Relaxed structures: Pnma ThSe2(100) on F-43m InP(110)

3 cells of ThSe2(100) on 5 of InP(110), with [011] along [1-11]; the film is strained by +4.6% and −3.1% in the plane and −0.5% along its normal. The learned potential PET-MAD placed the film on the substrate, for up to three pairs of terminations. DFT then relaxed up to 6 Å on each side of the interface, with the rest of the substrate held and the rest of the film rigid, and the same atoms of each slab alone.

The interface (55 In, 55 P, 72 Se and 36 Th atoms), relaxed in r2SCAN+rVV10:
218
Lattice="-8.3241 5.886 0 -4.162 -11.772 0 0 0 60.48" pbc="T T F"
P -6.245 -7.537 7.717
P -10.407 -1.651 7.717
P -6.245 -1.651 7.717
P -2.083 -1.651 7.717
P -6.245 4.235 7.717
In -8.327 -6.304 8.378
In -4.165 -6.304 8.378
In -8.327 -0.418 8.378
In -4.165 -0.418 8.378
In -8.327 5.468 8.378
In -6.24 -8.842 9.937
In -10.403 -2.956 9.937
In -6.24 -2.956 9.937
In -2.079 -2.956 9.937
In -6.24 2.93 9.937
P -4.16 -10.306 10.037
P -8.322 -4.42 10.037
P -4.16 -4.42 10.037
P -8.322 1.466 10.037
P -4.16 1.466 10.037
P -6.242 -7.389 12.071
In -8.322 -5.907 12.131
In -4.16 -5.907 12.131
P -10.404 -1.503 12.071
P -6.242 -1.503 12.071
P -2.08 -1.503 12.071
In -8.322 -0.021 12.131
In -4.16 -0.021 12.131
P -6.242 4.383 12.071
In -8.322 5.865 12.131
P -4.162 -10.3 14.177
In -6.243 -8.829 14.177
P -8.324 -4.414 14.177
P -4.162 -4.415 14.177
In -10.405 -2.943 14.177
In -6.243 -2.943 14.177
In -2.081 -2.943 14.177
P -8.324 1.471 14.177
P -4.162 1.471 14.177
In -6.243 2.943 14.177
P -6.243 -7.357 16.258
In -8.324 -5.886 16.258
In -4.162 -5.886 16.258
P -10.405 -1.472 16.258
P -6.243 -1.472 16.258
P -2.081 -1.472 16.258
In -8.324 0 16.258
In -4.162 0 16.258
In 0 0 16.258
P -6.243 4.414 16.258
P -4.162 -10.3 18.339
In -6.243 -8.829 18.339
P -8.324 -4.414 18.339
P -4.162 -4.415 18.339
In -10.405 -2.943 18.339
In -6.243 -2.943 18.339
In -2.081 -2.943 18.339
P -8.324 1.471 18.339
P -4.162 1.471 18.339
In -6.243 2.943 18.339
P -6.243 -7.357 20.42
In -8.324 -5.886 20.42
In -4.162 -5.886 20.42
P -10.405 -1.472 20.42
P -6.243 -1.472 20.42
P -2.081 -1.472 20.42
In -8.324 0 20.42
In -4.162 0 20.42
In 0 0 20.42
P -6.243 4.414 20.42
P -4.162 -10.3 22.501
In -6.243 -8.829 22.501
P -8.324 -4.414 22.501
P -4.162 -4.415 22.501
In -10.405 -2.943 22.501
In -6.243 -2.943 22.501
In -2.081 -2.943 22.501
P -8.324 1.471 22.501
P -4.162 1.471 22.501
In -6.243 2.943 22.501
In -4.14 -5.91 24.546
In -4.173 -0.044 24.531
P -6.239 -7.359 24.558
In -8.321 -5.886 24.57
P -6.255 -1.502 24.639
P -2.065 -1.49 24.591
In -8.337 -0.02 24.565
P -6.204 4.358 24.63
In -8.287 5.817 24.555
P -10.412 -1.542 24.662
In -6.177 -9.071 26.448
P -4.081 -4.262 26.524
P -8.264 -4.351 26.644
P -4.189 1.395 26.6
P -8.298 1.465 26.645
P -4.212 -10.583 26.747
In -10.549 -3.155 26.706
In -6.203 -2.869 26.838
In -1.977 -2.841 26.767
In -6.226 2.96 26.818
P -5.956 -7.339 28.298
In -8.271 -6.21 28.336
In -3.827 -5.95 28.308
In -8.367 -0.371 28.364
In -4.161 -0.231 28.566
P -10.457 -7.231 28.799
P -10.402 -1.813 28.86
P -2.131 -1.645 29.006
In -4.309 -11.642 29.177
P -6.268 -1.59 29.157
Se -5.132 -8.503 30.066
Se -4.634 1.893 30.087
Se -9.356 0.607 30.623
Se -4.269 -4.682 30.736
Se -7.933 -6.472 31.045
Se -7.727 2.988 31.116
Th -6.569 0.404 31.67
Th -10.716 -6.38 31.843
Th -2.142 -2.716 31.765
Th -2.854 -7.173 31.874
Th -6.965 -9.233 32.167
Th -6.646 -4.373 32.345
Se -8.242 -2.043 32.456
Se -3.951 -9.896 32.582
Se -3.702 -0.296 32.58
Se -5.397 3.148 33.594
Se -5.559 -6.762 33.661
Se -10.007 1.077 33.771
Se -0.515 -1.19 34.003
Se -9.02 -5.016 34.159
Se -4.958 -3.039 34.204
Se -6.599 0.043 34.694
Se -10.755 -1.974 34.825
Se -6.557 -9.859 34.979
Th -3.75 -10.329 35.664
Th -7.927 -7.36 35.74
Th -3.765 -5.398 35.74
Th -7.97 -2.436 35.7
Th -3.819 -0.532 35.697
Th -7.927 2.45 35.74
Se -10.735 -6.854 36.573
Se -6.573 -4.892 36.573
Se -2.41 -2.93 36.573
Se -4.871 -8.053 37.421
Se -9.033 -0.205 37.421
Se -4.871 1.757 37.421
Se -9.797 -3.795 37.838
Se -5.635 -1.833 37.838
Se -1.473 0.129 37.838
Se -8.095 -6.955 38.69
Se -3.933 -4.993 38.69
Se -8.095 2.855 38.69
Th -6.741 -9.395 39.522
Th -10.9 -6.451 39.525
Th -6.738 -4.489 39.525
Th -2.576 -2.527 39.525
Th -10.903 -1.547 39.522
Th -6.741 0.415 39.522
Se -3.935 -9.9 40.356
Se -8.098 -2.052 40.356
Se -3.935 -0.09 40.356
Se -5.635 -6.739 41.209
Se -9.797 1.109 41.209
Se -5.635 3.071 41.209
Se -9.033 -5.11 41.628
Se -4.871 -3.148 41.628
Se -0.709 -1.186 41.628
Se -6.572 -9.796 42.474
Se -10.734 -1.949 42.474
Se -6.572 0.014 42.474
Th -3.764 -10.301 43.308
Th -7.927 -7.36 43.312
Th -3.765 -5.398 43.312
Th -7.926 -2.453 43.308
Th -3.764 -0.491 43.308
Th -7.927 2.45 43.312
Se -10.735 -6.854 44.145
Se -6.573 -4.892 44.145
Se -2.41 -2.93 44.145
Se -4.871 -8.053 44.993
Se -9.033 -0.205 44.993
Se -4.871 1.757 44.993
Se -9.797 -3.795 45.41
Se -5.635 -1.833 45.41
Se -1.473 0.129 45.41
Se -8.095 -6.955 46.262
Se -3.933 -4.993 46.262
Se -8.095 2.855 46.262
Th -6.741 -9.395 47.094
Th -10.9 -6.451 47.097
Th -6.738 -4.489 47.097
Th -2.576 -2.527 47.097
Th -10.903 -1.547 47.094
Th -6.741 0.415 47.094
Se -3.926 -9.891 48.051
Se -8.088 -2.043 48.051
Se -3.926 -0.081 48.051
Se -5.626 -6.837 48.627
Se -9.788 1.011 48.627
Se -5.626 2.973 48.627
Se -9.071 -5.069 49.143
Se -4.909 -3.107 49.143
Se -0.747 -1.145 49.143
Se -6.605 -9.776 50.404
Se -10.767 -1.928 50.404
Se -6.605 0.034 50.404
Th -8.014 -7.292 50.618
Th -3.852 -5.33 50.618
Th -8.014 2.518 50.618
Th -11.828 -4.833 51.037
Th -7.666 -2.871 51.037
Th -3.504 -0.909 51.037
Se -6.291 -5.587 52.096
Se -2.129 -3.625 52.096
Se -6.291 4.223 52.096
Se -9.572 -4.147 52.691
Se -5.41 -2.185 52.691
Se -1.248 -0.223 52.691

The strained slab of Pnma ThSe2(100) alone (72 Se and 36 Th atoms), relaxed in r2SCAN+rVV10:
108
Lattice="-8.3241 5.886 0 -4.162 -11.772 0 0 0 35.84" pbc="T T F"
Se -4.907 -8.143 6.639
Se -9.069 -0.294 6.639
Se -4.905 1.665 6.638
Se -8.256 -6.582 7.296
Se -4.093 -4.618 7.295
Se -8.254 3.229 7.296
Th -6.906 -9.254 8.3
Th -2.743 -7.292 8.301
Th -6.905 0.556 8.3
Th -10.746 -6.716 8.716
Th -6.584 -4.755 8.715
Th -2.422 -2.793 8.715
Se -3.806 -10.151 9.041
Se -7.967 -2.304 9.04
Se -3.804 -0.342 9.041
Se -5.506 -6.985 10.169
Se -9.668 0.862 10.17
Se -5.506 2.824 10.169
Se -8.924 -5.276 10.688
Se -4.762 -3.315 10.688
Se -0.6 -1.353 10.688
Se -6.5 -10.018 11.281
Se -10.662 -2.17 11.281
Se -6.5 -0.208 11.28
Th -12.028 -4.628 12.191
Th -7.865 -2.666 12.19
Th -3.703 -0.704 12.19
Th -7.822 -7.585 12.251
Th -3.66 -5.623 12.251
Th -7.822 2.225 12.251
Se -10.63 -7.078 13.085
Se -6.468 -5.116 13.085
Se -2.305 -3.154 13.085
Se -4.766 -8.277 13.932
Se -8.928 -0.429 13.932
Se -4.766 1.533 13.932
Se -9.692 -4.02 14.349
Se -5.53 -2.058 14.349
Se -1.368 -0.096 14.349
Se -7.99 -7.18 15.201
Se -3.828 -5.218 15.201
Se -7.99 2.63 15.201
Th -6.636 -9.62 16.033
Th -10.795 -6.676 16.036
Th -6.633 -4.714 16.036
Th -2.471 -2.752 16.036
Th -10.798 -1.772 16.033
Th -6.636 0.19 16.033
Se -3.83 -10.125 16.867
Se -7.992 -2.277 16.867
Se -3.83 -0.315 16.867
Se -5.53 -6.964 17.72
Se -9.692 0.884 17.72
Se -5.53 2.846 17.72
Se -8.928 -5.334 18.139
Se -4.766 -3.372 18.139
Se -0.604 -1.41 18.139
Se -6.467 -10.021 18.985
Se -10.629 -2.173 18.985
Se -6.467 -0.211 18.985
Th -7.822 -7.585 19.823
Th -3.66 -5.623 19.823
Th -11.983 -4.64 19.819
Th -7.821 -2.678 19.819
Th -3.659 -0.716 19.819
Th -7.822 2.225 19.823
Se -10.63 -7.078 20.656
Se -6.468 -5.116 20.656
Se -2.305 -3.154 20.656
Se -4.766 -8.277 21.504
Se -8.928 -0.429 21.504
Se -4.766 1.533 21.504
Se -9.692 -4.02 21.921
Se -5.53 -2.058 21.921
Se -1.368 -0.096 21.921
Se -7.99 -7.18 22.773
Se -3.828 -5.218 22.773
Se -7.99 2.63 22.773
Th -6.636 -9.62 23.605
Th -10.795 -6.676 23.608
Th -6.633 -4.714 23.608
Th -2.471 -2.752 23.608
Th -10.798 -1.772 23.605
Th -6.636 0.19 23.605
Se -3.821 -10.116 24.562
Se -7.983 -2.268 24.562
Se -3.821 -0.306 24.562
Se -5.521 -7.062 25.138
Se -9.683 0.786 25.138
Se -5.521 2.748 25.138
Se -8.966 -5.294 25.654
Se -4.804 -3.332 25.654
Se -0.642 -1.37 25.654
Se -6.5 -10.001 26.915
Se -10.662 -2.153 26.915
Se -6.5 -0.191 26.915
Th -7.909 -7.517 27.129
Th -3.747 -5.555 27.129
Th -7.909 2.293 27.129
Th -11.723 -5.058 27.548
Th -7.561 -3.096 27.548
Th -3.399 -1.134 27.548
Se -6.186 -5.811 28.607
Se -2.024 -3.849 28.607
Se -6.186 3.999 28.607
Se -9.467 -4.371 29.202
Se -5.305 -2.409 29.202
Se -1.143 -0.447 29.202
